Relaxed crystal structures

MnSbO4 (P21/c), relaxed in r2SCAN+U:
{"group": "P2_1/c", "cell": {"a": 5.466, "b": 4.568, "c": 5.635, "beta": 110.47}, "sites": [["Mn", "2a", 0, 0, 0], ["Sb", "2d", 0.5, 0, 0.5], ["O", "4e", 0.8365, 0.2976, 0.1315], ["O", "4e", 0.3462, 0.2965, 0.6667]]}

MnO (Pbca), relaxed in r2SCAN+U:
{"group": "Pbca", "cell": {"a": 6.619, "b": 5.899, "c": 5.705}, "sites": [["Mn", "8c", 0.1325, 0.0982, 0.1769], ["O", "8c", 0.8657, 0.9153, 0.1883]]}

Mn3SbO8 (P-421m), relaxed in r2SCAN+U:
{"group": "P-42_1m", "cell": {"a": 4.522, "c": 11.948}, "sites": [["Mn", "2c", 0, 0.5, 0.0573], ["Mn", "2c", 0, 0.5, 0.5637], ["Mn", "2c", 0, 0.5, 0.818], ["Sb", "2c", 0, 0.5, 0.3106], ["O", "4e", 0.1897, 0.6897, 0.6891], ["O", "4e", 0.192, 0.692, 0.9379], ["O", "4e", 0.1953, 0.6953, 0.4398], ["O", "4e", 0.1978, 0.6978, 0.1832]]}

MnSb2O6 (P42/mnm), relaxed in r2SCANh:
{"group": "P4_2/mnm", "cell": {"a": 4.713, "c": 9.374}, "sites": [["Mn", "2a", 0, 0, 0], ["Sb", "4e", 0, 0, 0.3323], ["O", "4f", 0.3152, 0.3152, 0], ["O", "8j", 0.2977, 0.2977, 0.3225]]}

MnO2 (I4/m), relaxed in r2SCANh:
{"group": "I4/m", "cell": {"a": 9.665, "c": 2.84}, "sites": [["Mn", "8h", 0.3486, 0.1679, 0], ["O", "8h", 0.1555, 0.2036, 0], ["O", "8h", 0.5422, 0.1624, 0]]}
